Relaxed structures: Sn2As2Te5

In Sn2As2Te5, one Te atom in 20 (next to 3 As) was replaced by S, I or Bi. All runs used one cell of 36 atoms, in which the atoms and the lattice relaxed.

Sn2As2Te5 (P-3m1), relaxed in r2SCAN+rVV10:
{"group": "P-3m1", "cell": {"a": 4.226, "c": 17.283}, "sites": [["As", "2c", 0, 0, 0.3281], ["Sn", "2d", "1/3", "2/3", 0.1131], ["Te", "1a", 0, 0, 0], ["Te", "2d", "1/3", "2/3", 0.4127], ["Te", "2d", "1/3", "2/3", 0.7779]]}

Sn2As2Te5 (P-3m1), relaxed in rVV10:
{"group": "P-3m1", "cell": {"a": 4.334, "c": 17.316}, "sites": [["As", "2c", 0, 0, 0.3347], ["Sn", "2d", "1/3", "2/3", 0.8851], ["Te", "1a", 0, 0, 0], ["Te", "2d", "1/3", "2/3", 0.2269], ["Te", "2d", "1/3", "2/3", 0.5795]]}

S substituting for Te (next to 3 As) in Sn2As2Te5 (P-3m1), 1 in 20, relaxed in r2SCAN+rVV10:
36
Lattice="8.4949 0.0006 0.002 -4.2469 7.3339 0.0162 0.0044 0.0402 17.088" pbc="T T T"
Te 4.328 0.058 0.01
Te 2.215 3.729 0.013
Sn -2.122 6.032 1.941
Sn 0.02 2.424 1.969
Sn 4.249 2.486 1.956
Sn 2.033 6.162 1.951
Te 2.19 1.217 3.809
Te 6.427 1.26 3.843
Te 0.041 4.924 3.833
Te 4.273 4.938 3.872
As 6.028 3.767 5.581
As 1.867 3.242 5.683
As -0.069 0.161 5.772
As 0.052 7.227 5.769
S 0.224 2.25 6.889
Te 4.223 2.463 7.132
Te -2.079 6.115 7.161
Te 2.2 6.273 7.218
Te 2.152 1.264 9.945
Te 6.437 1.341 9.934
Te 0.046 4.908 9.947
Te 4.269 4.955 9.972
As 2.017 3.671 11.415
As -0.116 7.314 11.391
As 4.139 7.316 11.421
As 6.264 3.621 11.458
Te 0.041 2.526 13.267
Te 4.314 2.493 13.264
Te -2.065 6.206 13.279
Te 2.183 6.166 13.264
Sn 6.379 1.237 15.119
Sn 2.084 1.281 15.138
Sn -0.007 4.941 15.126
Sn 4.254 4.915 15.128
Te 0.096 0.079 17.084
Te -2.027 3.743 17.089

S substituting for Te (next to 3 As) in Sn2As2Te5 (P-3m1), 1 in 20, relaxed in rVV10:
36
Lattice="8.7223 0.0219 0.0115 -4.3422 7.4917 0.0116 0.0237 0.0412 17.1833" pbc="T T T"
Te 0.117 0.044 0.007
Te 4.465 0.08 0.034
Te -2.058 3.79 0.011
Te 2.309 3.826 0.028
Sn 0.028 2.49 2.011
Sn 4.368 2.556 2.006
Sn -2.177 6.173 1.968
Sn 2.115 6.293 1.963
Te 2.275 1.278 3.917
Te 6.636 1.325 3.948
Te 0.088 5.049 3.929
Te 4.445 5.072 3.996
As 6.244 3.81 5.673
As 1.866 3.375 5.788
As -0.064 0.164 5.902
As 0.044 7.429 5.923
S 0.198 2.351 7.029
Te 4.369 2.531 7.29
Te -2.104 6.27 7.32
Te 2.272 6.376 7.352
Te 2.207 1.29 9.887
Te 6.615 1.357 9.87
Te 0.051 5.003 9.884
Te 4.398 5.062 9.916
As 2.062 3.722 11.38
As 6.433 3.717 11.401
As -0.111 7.472 11.363
As 4.246 7.484 11.402
Te 0.085 2.585 13.285
Te 4.471 2.562 13.278
Te -2.065 6.34 13.293
Te 2.29 6.322 13.283
Sn 2.158 1.304 15.18
Sn 6.555 1.275 15.178
Sn 0.015 5.047 15.191
Sn 4.391 5.038 15.192

I substituting for Te (next to 3 As) in Sn2As2Te5 (P-3m1), 1 in 20, relaxed in r2SCAN+rVV10:
{"group": "P3m1", "cell": {"a": 8.497, "c": 17.261}, "sites": [["As", "1b", "1/3", "2/3", 0.3198], ["As", "1b", "1/3", "2/3", 0.6778], ["As", "3d", 0.3328, 0.1664, 0.6692], ["As", "3d", 0.3586, 0.1793, 0.3257], ["I", "1a", 0, 0, 0.4247], ["Sn", "1a", 0, 0, 0.113], ["Sn", "1c", "2/3", "1/3", 0.8891], ["Sn", "3d", 0.0075, 0.5037, 0.1107], ["Sn", "3d", 0.165, 0.33, 0.8842], ["Te", "1a", 0, 0, 0.7778], ["Te", "1b", "1/3", "2/3", 0.0021], ["Te", "1c", "2/3", "1/3", 0.2265], ["Te", "1c", "2/3", "1/3", 0.5857], ["Te", "3d", 0.0003, 0.5002, 0.7804], ["Te", "3d", 0.1678, 0.3356, 0.2218], ["Te", "3d", 0.1687, 0.3374, 0.5895], ["Te", "3d", 0.3331, 0.1665, 0.0019], ["Te", "3d", 0.5029, 0.0057, 0.411]]}

I substituting for Te (next to 3 As) in Sn2As2Te5 (P-3m1), 1 in 20, relaxed in rVV10:
{"group": "P3m1", "cell": {"a": 8.715, "c": 17.344}, "sites": [["As", "1b", "1/3", "2/3", 0.3342], ["As", "1b", "1/3", "2/3", 0.6724], ["As", "3d", 0.333, 0.1665, 0.6612], ["As", "3d", 0.3553, 0.1777, 0.3292], ["I", "1a", 0, 0, 0.4253], ["Sn", "1a", 0, 0, 0.1202], ["Sn", "1c", "2/3", "1/3", 0.8903], ["Sn", "3d", 0.0086, 0.5043, 0.109], ["Sn", "3d", 0.164, 0.3281, 0.8796], ["Te", "1a", 0, 0, 0.7735], ["Te", "1b", "1/3", "2/3", 0.0033], ["Te", "1c", "2/3", "1/3", 0.2352], ["Te", "1c", "2/3", "1/3", 0.5785], ["Te", "3d", 0.1674, 0.3348, 0.2282], ["Te", "3d", 0.1687, 0.3375, 0.5825], ["Te", "3d", 0.3319, 0.166, 0.003], ["Te", "3d", 0.5002, 0.0004, 0.7765], ["Te", "3d", 0.5011, 0.0022, 0.4198]]}

Bi substituting for Te (next to 3 As) in Sn2As2Te5 (P-3m1), 1 in 20, relaxed in r2SCAN+rVV10:
{"group": "P3m1", "cell": {"a": 8.442, "c": 17.194}, "sites": [["As", "1b", "1/3", "2/3", 0.3182], ["As", "1b", "1/3", "2/3", 0.6618], ["As", "3d", 0.3338, 0.1669, 0.3428], ["As", "3d", 0.3356, 0.1678, 0.6719], ["Bi", "1a", 0, 0, 0.4333], ["Sn", "1a", 0, 0, 0.104], ["Sn", "1c", "2/3", "1/3", 0.8783], ["Sn", "3d", 0.167, 0.3341, 0.8886], ["Sn", "3d", 0.5003, 0.0007, 0.1188], ["Te", "1a", 0, 0, 0.7738], ["Te", "1b", "1/3", "2/3", 0.9938], ["Te", "1c", "2/3", "1/3", 0.2154], ["Te", "1c", "2/3", "1/3", 0.5841], ["Te", "3d", 0.0009, 0.5005, 0.7723], ["Te", "3d", 0.1658, 0.3315, 0.5809], ["Te", "3d", 0.1664, 0.3327, 0.2225], ["Te", "3d", 0.3354, 0.1677, 0.9963], ["Te", "3d", 0.5, 0, 0.4183]]}

Bi substituting for Te (next to 3 As) in Sn2As2Te5 (P-3m1), 1 in 20, relaxed in rVV10:
{"group": "P3m1", "cell": {"a": 8.654, "c": 17.373}, "sites": [["As", "1b", "1/3", "2/3", 0.3371], ["As", "1b", "1/3", "2/3", 0.6783], ["As", "3d", 0.3275, 0.1638, 0.6628], ["As", "3d", 0.3312, 0.1656, 0.3433], ["Bi", "1a", 0, 0, 0.4353], ["Sn", "1a", 0, 0, 0.1204], ["Sn", "1c", "2/3", "1/3", 0.8929], ["Sn", "3d", 0.1678, 0.3357, 0.8849], ["Sn", "3d", 0.5008, 0.0015, 0.1182], ["Te", "1a", 0, 0, 0.7663], ["Te", "1b", "1/3", "2/3", 0.9919], ["Te", "1c", "2/3", "1/3", 0.2158], ["Te", "1c", "2/3", "1/3", 0.5754], ["Te", "3d", 0.0005, 0.5002, 0.7681], ["Te", "3d", 0.166, 0.332, 0.5766], ["Te", "3d", 0.167, 0.3339, 0.2243], ["Te", "3d", 0.3313, 0.1656, 0.9946], ["Te", "3d", 0.501, 0.0019, 0.4226]]}
